Relaxed surfaces of BeAs2O6 (C2)

Miller indices refer to the conventional cell with roughly a = 8.3 Å, b = 4.8 Å, c = 5.5 Å, beta = 90.3°. A slab's termination, or an adsorbate's site, needn't be the most stable one. Unless it was free, the lattice is the bulk crystal's, which may come from another functional.

A (20-1) slab (8 As, 4 Be and 24 O atoms), relaxed in r2SCAN:
36
Lattice="4.7568 0 0 -2.3784 6.8561 0 0 0 28.3808" pbc="T T F"
O 3.123 3.31 6.941
As -1.113 4.026 8.265
O -1.213 5.676 8.498
O 0.576 3.635 8.662
Be -0.555 6.645 9.461
O 1.167 1.159 9.706
O 2.948 3.335 9.785
As 1.324 2.792 9.955
O 0.664 6.133 10.304
O 0.801 3.292 11.438
As 1.248 6.72 11.727
O 3.579 1.491 11.862
O -1.91 6.058 11.911
Be -0.176 2.594 12.497
O 0.468 5.995 13.107
O -1.152 3.704 13.175
As -1.128 5.334 13.32
O 0.678 1.798 13.654
O -1.701 5.942 14.726
As 1.251 2.407 15.061
O 1.227 4.037 15.206
O 2.846 1.746 15.274
Be 2.203 5.147 15.884
O 0.469 1.683 16.47
O 1.2 6.249 16.519
As 3.626 1.021 16.654
O 3.18 4.449 16.943
O 3.042 1.608 18.077
As -1.054 4.949 18.426
O 0.569 4.406 18.596
O -1.212 6.582 18.675
Be 1.823 1.096 18.92
O 2.955 4.106 19.719
O 1.166 2.065 19.882
As 1.265 3.714 20.116
O 0.745 4.431 21.439

A (201) slab (8 As, 4 Be and 24 O atoms), relaxed in r2SCAN:
36
Lattice="4.7568 0 0 2.3784 6.896 0 0 0 28.0061" pbc="T T F"
O 3.563 6.679 6.73
As 3.618 6.825 8.316
O 3.092 3.033 8.563
O 2.868 0.249 8.977
O 0.511 1.424 8.961
Be 2.474 4.244 9.291
As 3.639 1.724 9.421
O 3.101 5.623 9.355
O 6.014 3.997 10.257
O 3.539 2.031 11.045
O 0.652 0.399 11.877
As 5.98 4.19 11.896
Be 4.48 1.668 12.292
O 5.185 5.7 12.256
O 2.815 4.553 12.485
O 5.406 2.937 12.777
As 3.59 6.091 12.832
O 3.522 1.308 13.556
O 3.522 6.354 14.45
As 3.59 1.571 15.174
O 5.406 4.726 15.229
O 2.815 3.109 15.521
Be 4.48 5.994 15.714
O 5.185 1.962 15.75
O 3.031 0.368 16.129
As 1.223 3.472 16.11
O 3.539 5.632 16.961
O 6.014 3.666 17.749
As 3.639 5.938 18.585
O 3.101 2.039 18.651
Be 2.474 3.418 18.715
O 0.489 0.517 19.029
O 5.268 6.238 19.045
O 3.092 4.63 19.443
As 3.618 0.838 19.69
O 3.563 0.984 21.276
